Relaxed structures from a DFT study of an O vacancy holding one H in amorphous In-Zn oxide (In:Zn = 2:1)

They can include metastable forms and reference structures, such as a clean host or a free molecule. Learned potentials proposed many of the starting structures, and made any amorphous part.

A periodic cell (HIn48O95Zn24, charge +1), relaxed in r2SCAN:
168
Lattice="13.0828 0 0 0 13.0828 0 0 0 13.0828" pbc="T T T"
Zn 9.684 3.714 0.268
O 4.949 11.455 0.254
O 10.517 1.873 0.451
O 6.106 8.044 0.452
O 0.031 7.867 0.6
O 5.446 1.23 0.669
O 0.329 2.976 0.652
O 3.282 8.754 0.659
O 3.049 3.266 0.884
O 8.229 9.604 0.95
O 11.017 4.979 0.963
O 0.432 11.043 1.006
O 2.309 0.17 1.116
O 7.557 12.37 1.128
O 10.336 7.787 1.159
O 10.71 10.801 1.158
O 8.145 2.92 1.282
H 5.422 4.855 1.441
In 6.409 10.508 1.356
Zn 4.208 12.934 1.429
Zn 1.767 1.927 1.619
O 7.944 6.29 1.661
O 1.224 5.393 1.873
In 3.396 5.132 1.957
In 6.982 1.111 2.092
Zn 10.139 1.647 2.344
In 12.692 4.079 2.294
In 7.04 4.348 2.259
Zn 1.82 11.771 2.295
Zn 0.317 7.146 2.395
In 6.076 7.369 2.415
In 10.041 6.176 2.504
In 9.762 9.405 2.454
In 12.053 11.532 2.471
O 3.443 10.846 2.636
O 4.061 6.968 2.815
In 3.084 8.803 2.892
O 11.173 3.058 3.148
O 6.119 9.399 3.136
O 5.134 0.024 3.228
O 11.161 0.135 3.306
O 0.958 2.271 3.406
O 12.085 5.991 3.44
O 6.272 2.701 3.535
O 1.113 8.519 3.458
O 8.611 1.093 3.598
O 3.61 4.02 3.709
O 8.73 10.824 3.688
O 6.35 5.772 3.835
O 0.553 11.965 3.791
O 9.037 4.811 3.853
O 11.443 9.862 3.851
O 9.265 7.826 3.953
In 4.54 11.316 4.325
In 12.891 0.835 4.446
Zn 4.718 1.481 4.436
Zn 0.282 9.934 4.448
In 9.575 12.482 4.558
Zn 2.202 3.121 4.661
In 7.416 9.743 4.848
In 8.034 6.35 4.88
In 10.426 3.645 4.958
In 4.97 4.713 5.024
O 3.681 9.301 4.984
In 7.541 2.163 5.149
In 12.969 6.068 5.346
Zn 10.536 8.812 5.279
O 11.532 1.952 5.666
O 6.055 11.021 5.718
O 3.194 12.024 5.72
O 1.158 4.286 5.796
O 6.742 7.911 5.758
O 3.496 2.137 5.859
O 5.983 1.138 5.984
In 4.672 7.93 6.202
O 6.409 3.872 6.261
O 11.591 4.727 6.311
O 11.601 7.609 6.333
O 0.525 10.293 6.331
O 10.934 12.207 6.309
O 8.44 12.927 6.336
O 0.657 0.736 6.437
O 9.061 2.818 6.402
O 4.087 5.973 6.388
O 8.976 9.531 6.391
O 1.267 7.021 6.5
In 2.615 10.281 6.737
O 8.673 6.03 6.786
In 2.667 0.452 7.01
In 12.922 3.002 6.956
Zn 12.771 12.016 7
In 6.345 12.521 7.123
In 10.202 1.064 7.209
Zn 0.097 8.464 7.176
In 2.288 5.426 7.462
In 5.19 2.474 7.559
In 8.085 7.991 7.574
In 9.334 11.278 7.633
O 3.709 8.849 7.745
In 7.968 4.231 7.781
In 10.807 6.104 7.757
O 4.623 0.403 8.139
O 11.647 2.032 8.432
O 2.467 11.57 8.438
O 1.023 3.869 8.488
O 3.944 3.888 8.544
O 7.324 11.469 8.646
O 7.008 2.553 8.66
O 6.447 8.365 8.722
O 9.864 4.451 8.814
O 0.796 8.971 8.849
O 9.498 7.265 8.936
O 9.714 12.994 8.932
O 12.459 6.132 9.006
O 12.683 12.21 8.972
O 2.015 1.092 9.074
O 10.279 10.142 9.071
Zn 2.463 2.9 9.384
O 2.565 6.338 9.404
In 13.069 1.103 9.745
O 7.306 5.194 9.691
In 3.638 8.248 9.696
In 1.042 10.757 9.821
Zn 10.615 3.064 9.902
In 3.523 12.78 9.883
Zn 12.978 4.559 9.986
Zn 6.739 6.99 10.147
In 6.674 10.005 10.145
In 0.589 7.378 10.184
Zn 8.174 12.821 10.161
In 4.064 5.038 10.429
Zn 9.155 5.459 10.372
In 11.053 11.63 10.357
In 10.009 8.526 10.461
O 4.63 9.948 10.552
In 7.122 3.126 10.671
O 12.296 2.963 10.826
O 4.905 6.92 10.847
O 7.81 8.396 11.086
O 4.572 0.744 11.248
O 2.699 3.549 11.198
O 2.131 8.598 11.216
O 11.957 8.084 11.266
O 2.368 11.655 11.324
O 7.479 1.172 11.364
O 9.208 3.413 11.366
O 12.782 10.92 11.391
O 7.308 11.492 11.472
O 5.443 3.882 11.569
O 0.056 0.595 11.725
O 0.276 5.664 11.673
O 9.888 12.772 11.656
O 9.645 6.538 11.841
O 10.208 10.033 11.836
Zn 9.196 1.398 12.213
In 3.541 10.251 12.324
Zn 6.107 12.972 12.261
In 4.251 2.417 12.46
Zn 12.204 1.991 12.597
Zn 0.928 12.269 12.608
In 11.618 6.545 12.71
In 1.565 4.422 12.773
Zn 4.542 7.296 12.777
In 12.098 9.655 12.887
In 8.988 11.348 12.923
O 3.073 6.02 12.995
Zn 1.829 7.649 12.966
In 8.258 7.689 13.073

A periodic cell (HIn48O95Zn24, charge +1), relaxed in HSE06:
168
Lattice="13.0828 0 0 0 13.0828 0 0 0 13.0828" pbc="T T T"
In 8.25 7.672 0.001
Zn 9.682 3.719 0.26
O 5.025 11.476 0.325
O 10.522 1.884 0.441
O 6.139 7.843 0.414
O 0.341 3.006 0.643
O 0.011 7.883 0.597
O 3.309 8.772 0.635
O 5.473 1.254 0.667
O 3.061 3.286 0.877
O 8.189 9.616 0.942
O 11.014 4.996 0.965
O 0.399 11.069 1.003
O 2.333 0.184 1.138
O 10.305 7.788 1.169
O 10.694 10.788 1.16
O 7.653 12.436 1.152
O 8.135 2.962 1.285
H 5.411 4.859 1.433
Zn 4.228 12.975 1.444
In 6.506 10.676 1.512
Zn 1.772 1.946 1.619
O 7.975 6.27 1.697
O 1.206 5.395 1.911
In 3.361 5.152 1.986
In 7.028 1.179 2.065
In 7.012 4.377 2.241
Zn 10.185 1.64 2.347
In 12.671 4.104 2.264
Zn 1.808 11.777 2.279
Zn 0.304 7.163 2.398
In 6.076 7.38 2.401
In 9.738 9.406 2.446
In 10.034 6.178 2.512
In 12.032 11.524 2.471
O 3.413 10.832 2.671
O 4.067 6.986 2.81
In 3.091 8.802 2.901
O 6.143 9.399 3.131
O 11.196 3.069 3.154
O 5.144 13.071 3.24
O 11.159 0.12 3.318
O 0.976 2.238 3.416
O 12.073 6.009 3.443
O 1.123 8.542 3.435
O 6.287 2.697 3.519
O 8.624 1.113 3.603
O 3.617 4.06 3.732
O 8.697 10.826 3.682
O 6.355 5.79 3.839
O 11.428 9.864 3.84
O 0.534 11.963 3.777
O 9.074 4.837 3.896
O 9.245 7.845 3.955
In 12.901 0.825 4.447
Zn 4.754 1.468 4.434
Zn 0.285 9.949 4.438
In 4.5 11.313 4.35
In 9.555 12.481 4.548
Zn 2.209 3.121 4.659
In 8.037 6.364 4.878
In 7.406 9.742 4.868
In 10.434 3.635 4.959
In 4.974 4.757 5.035
O 3.684 9.296 5.013
In 7.541 2.182 5.136
In 12.938 6.048 5.344
Zn 10.524 8.806 5.27
O 11.547 1.951 5.661
O 6.045 11.031 5.705
O 3.504 2.108 5.838
O 1.145 4.277 5.793
O 6.734 7.919 5.772
O 3.195 12.005 5.771
O 6.013 1.142 5.996
O 6.4 3.874 6.249
In 4.675 7.945 6.237
O 11.581 4.718 6.317
O 11.58 7.594 6.33
O 0.541 10.282 6.329
O 10.927 12.207 6.304
O 8.439 12.891 6.326
O 0.662 0.715 6.43
O 9.062 2.801 6.388
O 4.075 5.994 6.394
O 8.965 9.535 6.397
O 1.234 7.003 6.477
O 8.65 6.037 6.787
In 2.612 10.276 6.776
In 2.668 0.467 7
In 12.916 3.002 6.952
Zn 12.768 12.004 7.008
In 6.338 12.513 7.115
In 10.211 1.05 7.187
Zn 0.087 8.457 7.16
In 2.261 5.439 7.441
In 5.205 2.46 7.548
In 8.098 7.99 7.576
In 9.32 11.287 7.63
In 7.967 4.238 7.771
In 10.807 6.1 7.759
O 3.697 8.841 7.779
O 4.612 0.406 8.137
O 11.654 2.012 8.411
O 3.95 3.844 8.521
O 1.019 3.871 8.468
O 2.47 11.546 8.487
O 7.305 11.478 8.644
O 7.008 2.578 8.651
O 6.481 8.38 8.724
O 9.857 4.453 8.8
O 9.513 7.271 8.931
O 0.728 8.97 8.854
O 9.711 13 8.907
O 12.447 6.119 9.011
O 12.685 12.188 8.987
O 1.995 1.093 9.062
O 10.221 10.153 9.087
Zn 2.445 2.905 9.377
O 2.57 6.308 9.37
In 13.053 1.081 9.736
O 7.311 5.2 9.682
In 3.618 8.216 9.722
In 1.057 10.72 9.849
Zn 10.611 3.059 9.873
In 3.484 12.809 9.887
Zn 12.996 4.552 9.991
Zn 6.731 7 10.15
Zn 8.175 12.818 10.144
In 0.553 7.374 10.178
In 6.689 10.001 10.151
In 11.056 11.609 10.345
In 4.087 4.998 10.352
Zn 9.152 5.465 10.362
In 9.995 8.523 10.467
O 4.669 9.856 10.613
In 7.14 3.128 10.656
O 12.288 2.944 10.796
O 4.888 6.866 10.814
O 7.826 8.399 11.09
O 2.709 3.57 11.188
O 2.087 8.552 11.177
O 4.527 0.732 11.278
O 7.485 1.177 11.344
O 11.932 8.076 11.269
O 2.406 11.611 11.348
O 9.208 3.4 11.353
O 12.781 10.91 11.389
O 5.446 3.856 11.525
O 7.309 11.499 11.465
O 9.892 12.753 11.633
O 0.081 0.601 11.714
O 0.26 5.657 11.681
O 10.219 10.028 11.835
O 9.636 6.526 11.854
Zn 9.216 1.386 12.19
Zn 6.109 12.996 12.243
In 3.648 10.287 12.369
In 4.262 2.435 12.463
Zn 12.226 2.005 12.582
Zn 0.932 12.255 12.587
In 11.608 6.554 12.712
In 1.583 4.442 12.765
Zn 4.535 7.229 12.753
In 12.089 9.661 12.886
In 8.988 11.33 12.893
Zn 1.826 7.699 12.964
O 3.027 6.038 13.055

A periodic cell (In48O96Zn24), relaxed in r2SCAN:
168
Lattice="13.0828 0 0 0 13.0828 0 0 0 13.0828" pbc="T T T"
In 8.24 7.674 0.004
O 4.931 11.419 0.249
Zn 9.672 3.714 0.26
O 6.052 8.102 0.418
O 10.505 1.868 0.452
O 0.322 2.972 0.646
O 0.047 7.85 0.583
O 5.415 1.205 0.659
O 3.131 8.837 0.81
O 3.039 3.258 0.878
O 8.236 9.59 0.939
O 11.019 4.964 0.952
O 0.404 11.049 1.03
O 2.291 0.161 1.109
O 7.508 12.345 1.095
O 8.095 2.928 1.204
O 5.375 5.387 1.228
O 10.38 7.805 1.159
O 10.689 10.807 1.164
In 6.357 10.379 1.302
Zn 4.193 12.887 1.433
Zn 1.768 1.927 1.615
O 8.026 6.276 1.632
O 1.209 5.388 1.888
In 3.376 5.154 1.982
In 6.963 1.099 2.066
In 7.005 4.394 2.142
Zn 10.139 1.633 2.345
In 12.68 4.078 2.282
Zn 1.792 11.774 2.304
Zn 0.316 7.156 2.385
In 5.875 7.275 2.351
In 10.046 6.178 2.49
In 9.744 9.402 2.456
In 12.03 11.534 2.48
O 3.425 10.898 2.687
In 3.009 8.844 2.956
O 11.18 3.038 3.148
O 3.906 6.973 3.07
O 6.083 9.324 3.113
O 5.106 0.067 3.228
O 11.136 0.13 3.32
O 0.956 2.251 3.409
O 12.076 5.985 3.434
O 6.271 2.736 3.453
O 1.034 8.512 3.526
O 8.591 1.092 3.575
O 3.637 3.936 3.691
O 8.689 10.819 3.678
O 6.361 5.748 3.803
O 0.528 11.968 3.811
O 9.067 4.822 3.865
O 11.399 9.898 3.875
O 9.262 7.837 3.954
Zn 4.699 1.564 4.385
In 4.519 11.377 4.353
In 12.876 0.831 4.455
Zn 0.231 9.954 4.489
In 9.541 12.467 4.554
Zn 2.191 3.116 4.662
In 8.02 6.355 4.845
In 7.368 9.708 4.806
In 10.432 3.653 4.953
In 4.952 4.756 4.988
O 3.642 9.35 5.028
In 7.518 2.225 5.086
In 12.963 6.084 5.33
Zn 10.508 8.813 5.286
O 11.518 1.951 5.666
O 6.056 11.033 5.697
O 1.15 4.285 5.79
O 6.704 7.891 5.758
O 3.164 12.021 5.762
O 5.989 1.151 5.933
O 3.482 2.13 5.868
O 6.392 3.885 6.228
In 4.616 7.914 6.163
O 11.598 4.729 6.31
O 11.588 7.612 6.329
O 10.924 12.201 6.311
O 8.433 12.907 6.34
O 9.045 2.809 6.375
O 4.07 5.952 6.4
O 8.939 9.529 6.377
O 0.512 10.295 6.367
O 0.64 0.743 6.454
O 1.253 7.018 6.508
O 8.663 6.025 6.76
In 2.607 10.267 6.779
In 2.655 0.459 7.024
In 12.909 2.99 6.954
Zn 12.753 12.009 7.027
In 6.347 12.537 7.102
In 10.178 1.052 7.197
Zn 0.078 8.457 7.192
In 5.182 2.463 7.51
In 2.262 5.412 7.453
In 8.067 7.978 7.551
In 9.315 11.264 7.632
In 7.967 4.223 7.755
In 10.801 6.102 7.751
O 3.694 8.799 7.765
O 4.623 0.396 8.128
O 11.635 2.002 8.424
O 3.906 3.844 8.499
O 1.004 3.851 8.486
O 2.472 11.532 8.483
O 6.997 2.541 8.624
O 7.302 11.461 8.635
O 6.451 8.347 8.73
O 9.87 4.434 8.794
O 9.484 7.259 8.922
O 0.749 8.95 8.873
O 9.703 12.982 8.928
O 12.455 6.12 9
O 12.682 12.175 8.996
O 2.002 1.051 9.083
O 10.253 10.127 9.074
Zn 2.432 2.861 9.373
O 2.562 6.312 9.398
O 7.328 5.157 9.672
In 3.681 8.193 9.727
In 13.051 1.068 9.754
Zn 10.601 3.028 9.88
In 1.059 10.711 9.872
In 3.528 12.744 9.899
Zn 12.947 4.537 9.981
Zn 6.782 6.958 10.122
In 6.677 9.982 10.143
In 0.594 7.351 10.204
Zn 8.167 12.799 10.155
In 4.048 4.969 10.351
Zn 9.171 5.42 10.375
In 11.049 11.596 10.371
In 10.002 8.501 10.467
In 7.119 3.091 10.642
O 4.645 9.897 10.574
O 12.278 2.928 10.816
O 4.956 6.8 10.815
O 7.814 8.369 11.089
O 4.58 0.727 11.239
O 2.683 3.513 11.181
O 2.149 8.591 11.207
O 9.206 3.39 11.344
O 11.953 8.073 11.263
O 7.474 1.149 11.355
O 12.78 10.904 11.42
O 2.393 11.609 11.358
O 5.426 3.839 11.514
O 7.308 11.47 11.459
O 0.068 0.579 11.74
O 0.246 5.625 11.655
O 9.887 12.76 11.658
O 9.649 6.521 11.835
O 10.202 10.022 11.837
Zn 9.184 1.384 12.215
Zn 6.102 12.937 12.28
In 3.549 10.146 12.357
In 4.237 2.401 12.458
Zn 12.2 1.974 12.599
Zn 0.959 12.257 12.624
In 11.623 6.537 12.71
In 1.569 4.417 12.765
Zn 4.853 6.705 12.792
O 3.005 6.024 12.947
In 12.088 9.634 12.911
In 8.972 11.341 12.929
Zn 1.897 7.651 12.992

A periodic cell (HIn48O95Zn24, charge -1), relaxed in r2SCAN:
168
Lattice="13.0828 0 0 0 13.0828 0 0 0 13.0828" pbc="T T T"
Zn 9.567 3.727 0.211
O 4.971 11.454 0.241
O 10.451 1.938 0.482
O 5.867 8.132 0.545
O 0.317 2.974 0.632
O 0.085 7.856 0.559
O 5.412 1.212 0.663
O 3 8.989 0.804
O 3.043 3.252 0.864
O 10.967 4.984 0.926
O 8.129 9.623 0.918
O 8.008 12.937 0.866
O 0.38 11.088 1.019
O 2.311 0.155 1.091
O 7.971 3.082 1.21
O 10.341 7.789 1.193
In 6.142 10.129 1.218
O 10.677 10.768 1.166
Zn 4.217 12.899 1.465
Zn 1.756 1.919 1.606
O 7.872 6.4 1.74
In 6.505 4.412 1.834
O 1.241 5.41 1.785
In 3.435 5.148 1.953
In 6.985 1.234 2.083
In 12.646 4.144 2.205
Zn 1.792 11.773 2.29
Zn 10.181 1.65 2.374
Zn 0.312 7.179 2.357
In 9.685 9.4 2.436
In 9.97 6.168 2.469
In 5.964 7.326 2.502
In 12.002 11.516 2.488
O 3.446 10.919 2.681
O 3.942 7.001 2.919
In 2.995 8.861 2.932
O 5.197 0.011 3.223
O 11.261 3.037 3.171
O 6.066 9.369 3.181
O 11.146 0.131 3.323
O 1.012 2.171 3.415
O 12.104 6.004 3.397
O 6.165 2.718 3.512
O 1.039 8.503 3.532
O 8.628 1.193 3.621
O 8.682 10.88 3.647
O 3.538 4.045 3.72
O 0.525 11.939 3.799
O 9.179 4.899 3.941
O 6.31 5.753 3.876
O 11.389 9.876 3.864
O 9.159 7.928 3.993
In 4.59 11.321 4.337
Zn 4.749 1.465 4.432
In 12.889 0.816 4.456
Zn 0.212 9.944 4.484
In 9.531 12.514 4.556
Zn 2.188 3.076 4.666
In 7.443 9.717 4.827
In 8.003 6.339 4.862
In 10.472 3.652 4.964
In 4.937 4.692 5.013
O 3.655 9.321 4.996
In 7.516 2.314 5.086
In 12.966 6.087 5.306
Zn 10.504 8.812 5.284
O 11.543 1.95 5.679
O 6.091 11.011 5.727
O 3.218 12.029 5.721
O 1.158 4.274 5.793
O 6.719 7.916 5.773
O 3.517 2.115 5.854
O 6.047 1.162 5.978
In 4.646 7.907 6.167
O 6.406 3.899 6.26
O 11.624 4.745 6.321
O 11.602 7.621 6.32
O 10.945 12.226 6.299
O 0.666 0.731 6.446
O 9.064 2.832 6.386
O 4.068 5.954 6.4
O 8.972 9.553 6.407
O 0.514 10.301 6.359
O 8.457 12.893 6.357
O 1.255 7.027 6.479
In 2.614 10.283 6.722
O 8.676 6.054 6.776
In 2.678 0.449 7.01
In 12.913 3.008 6.967
Zn 12.763 12.033 7.014
In 6.386 12.532 7.11
In 10.189 1.078 7.203
Zn 0.096 8.458 7.191
In 2.25 5.419 7.432
In 5.224 2.455 7.549
In 8.07 7.996 7.567
O 3.706 8.84 7.723
In 9.353 11.284 7.651
In 7.99 4.25 7.774
In 10.807 6.122 7.754
O 4.637 0.391 8.127
O 11.636 2.041 8.44
O 2.475 11.556 8.43
O 3.91 3.833 8.485
O 1.005 3.861 8.497
O 7.021 2.574 8.664
O 6.46 8.402 8.733
O 7.341 11.5 8.658
O 9.891 4.464 8.793
O 9.507 7.303 8.924
O 0.82 8.964 8.858
O 9.734 13.013 8.922
O 12.463 6.149 9.005
O 12.687 12.216 8.985
O 2.001 1.054 9.087
O 10.311 10.158 9.086
Zn 2.435 2.862 9.364
O 2.52 6.323 9.367
O 7.318 5.217 9.624
In 3.642 8.251 9.673
In 13.044 1.113 9.764
In 1.039 10.764 9.813
Zn 10.568 3.068 9.937
In 3.544 12.741 9.873
Zn 12.953 4.566 9.988
In 6.668 10.054 10.127
Zn 6.794 7.009 10.158
In 0.61 7.373 10.205
Zn 8.241 12.897 10.203
In 4.035 4.995 10.3
Zn 9.155 5.473 10.386
In 11.064 11.641 10.391
In 10.011 8.533 10.483
O 4.616 9.983 10.538
In 7.155 3.182 10.679
O 4.898 6.862 10.651
O 12.267 2.972 10.831
O 7.805 8.486 11.089
O 4.57 0.736 11.226
O 2.679 3.54 11.167
O 2.182 8.572 11.22
O 7.483 1.237 11.35
O 9.184 3.601 11.334
O 11.99 8.107 11.258
O 2.366 11.658 11.319
O 12.809 10.927 11.402
O 5.4 3.875 11.515
O 7.285 11.528 11.486
O 9.863 12.778 11.638
O 13.08 0.599 11.747
O 0.288 5.656 11.672
O 9.682 6.636 11.802
O 10.247 10.046 11.843
Zn 6.127 13.018 12.249
H 6.805 6.173 12.281
In 3.501 10.2 12.313
In 4.23 2.4 12.432
Zn 8.944 1.133 12.647
Zn 12.125 2.008 12.6
Zn 5.11 6.622 12.608
Zn 0.941 12.296 12.611
In 11.624 6.575 12.711
In 1.595 4.433 12.77
In 12.132 9.655 12.9
In 8.961 11.304 12.91
O 3.234 6.011 12.976
Zn 2.001 7.61 12.994
In 8.107 7.582 13.031

A periodic cell (HIn48O95Zn24, charge -1), relaxed in HSE06:
168
Lattice="13.0828 0 0 0 13.0828 0 0 0 13.0828" pbc="T T T"
Zn 9.562 3.729 0.2
O 4.983 11.43 0.265
O 10.46 1.949 0.47
O 0.326 2.998 0.634
O 0.066 7.872 0.561
O 5.874 8.114 0.556
O 5.429 1.213 0.659
O 3.002 9.007 0.799
O 3.054 3.255 0.859
O 10.96 5.008 0.922
O 8.124 9.629 0.91
O 8.031 12.95 0.858
O 0.351 11.106 1.012
O 2.321 0.153 1.094
O 7.964 3.102 1.205
O 10.338 7.794 1.212
In 6.141 10.098 1.225
O 10.667 10.769 1.173
Zn 4.231 12.901 1.464
Zn 1.759 1.923 1.61
O 7.88 6.405 1.736
In 6.488 4.417 1.802
O 1.239 5.408 1.793
In 3.428 5.147 1.97
In 7.015 1.257 2.057
In 12.622 4.181 2.171
Zn 1.788 11.765 2.274
Zn 10.219 1.647 2.372
Zn 0.309 7.195 2.362
In 9.676 9.406 2.433
In 9.961 6.18 2.465
In 5.98 7.308 2.506
In 11.991 11.508 2.494
O 3.424 10.893 2.717
O 3.958 7.001 2.902
In 3.017 8.849 2.943
O 11.283 3.055 3.167
O 6.091 9.342 3.175
O 5.167 13.077 3.233
O 11.156 0.124 3.337
O 1.056 2.116 3.437
O 12.113 6.013 3.399
O 6.189 2.685 3.499
O 1.066 8.514 3.519
O 8.64 1.194 3.615
O 3.56 4.067 3.744
O 8.699 10.871 3.668
O 0.515 11.93 3.786
O 6.333 5.772 3.903
O 11.399 9.866 3.854
O 9.223 4.943 3.963
O 9.143 7.949 3.995
Zn 4.764 1.471 4.425
In 4.566 11.328 4.35
In 12.908 0.801 4.462
Zn 0.23 9.95 4.475
In 9.526 12.519 4.55
Zn 2.198 3.083 4.671
In 7.439 9.721 4.83
In 8.022 6.36 4.871
In 10.479 3.646 4.955
In 4.948 4.737 5.027
O 3.67 9.312 5.027
In 7.512 2.295 5.082
In 12.94 6.073 5.311
Zn 10.497 8.821 5.28
O 11.564 1.957 5.672
O 6.092 11.025 5.705
O 1.146 4.271 5.794
O 6.724 7.934 5.793
O 3.231 12.01 5.763
O 3.519 2.097 5.853
O 6.054 1.157 5.989
O 6.395 3.887 6.25
In 4.667 7.93 6.212
O 11.61 4.743 6.323
O 11.584 7.612 6.321
O 10.938 12.23 6.3
O 8.456 12.887 6.343
O 0.671 0.695 6.44
O 9.064 2.824 6.358
O 4.062 5.981 6.405
O 8.966 9.563 6.416
O 0.535 10.288 6.36
O 1.224 7.007 6.473
In 2.622 10.279 6.75
O 8.656 6.063 6.785
In 2.678 0.455 6.998
In 12.902 3.025 6.966
Zn 12.763 12.021 7.016
In 6.377 12.525 7.101
In 10.2 1.073 7.183
Zn 0.091 8.454 7.184
In 2.239 5.435 7.422
In 5.227 2.448 7.541
In 8.086 8.007 7.573
In 9.337 11.3 7.65
In 7.986 4.254 7.762
In 10.807 6.123 7.762
O 3.694 8.832 7.759
O 4.623 0.398 8.128
O 11.644 2.03 8.419
O 3.917 3.811 8.48
O 1.002 3.874 8.48
O 2.472 11.549 8.457
O 7.318 11.503 8.648
O 7.016 2.597 8.652
O 6.484 8.407 8.735
O 9.882 4.466 8.776
O 9.521 7.316 8.922
O 0.766 8.968 8.872
O 9.722 13.028 8.896
O 12.449 6.147 9.022
O 12.675 12.204 8.994
O 1.978 1.068 9.076
O 10.25 10.174 9.107
Zn 2.42 2.877 9.36
O 2.525 6.307 9.353
O 7.325 5.219 9.614
In 3.636 8.218 9.699
In 13.027 1.098 9.752
In 1.036 10.755 9.819
Zn 10.565 3.072 9.915
In 3.502 12.783 9.871
Zn 12.977 4.57 10
In 6.671 10.049 10.129
Zn 6.783 7.009 10.16
In 0.587 7.378 10.206
Zn 8.24 12.893 10.192
In 4.046 4.97 10.272
Zn 9.152 5.474 10.382
In 11.061 11.619 10.389
In 9.999 8.533 10.494
O 4.644 9.895 10.587
In 7.164 3.182 10.662
O 4.891 6.821 10.654
O 12.261 2.965 10.804
O 7.807 8.487 11.094
O 4.536 0.726 11.246
O 2.682 3.557 11.166
O 2.163 8.547 11.207
O 7.49 1.244 11.332
O 9.178 3.604 11.32
O 11.976 8.11 11.264
O 2.377 11.636 11.314
O 12.804 10.922 11.396
O 5.402 3.846 11.485
O 7.283 11.527 11.475
O 9.861 12.755 11.616
O 0.009 0.607 11.731
O 0.287 5.66 11.688
O 9.68 6.641 11.807
O 10.25 10.041 11.853
Zn 6.132 13.027 12.239
H 6.817 6.162 12.286
In 3.519 10.202 12.317
In 4.24 2.405 12.436
Zn 8.964 1.118 12.628
Zn 12.148 2.027 12.586
Zn 5.088 6.618 12.62
Zn 0.944 12.298 12.599
In 11.618 6.595 12.714
In 1.613 4.449 12.777
In 12.127 9.669 12.9
In 8.954 11.299 12.9
O 3.217 6.015 13.01
Zn 1.993 7.629 12.998
In 8.096 7.577 13.028
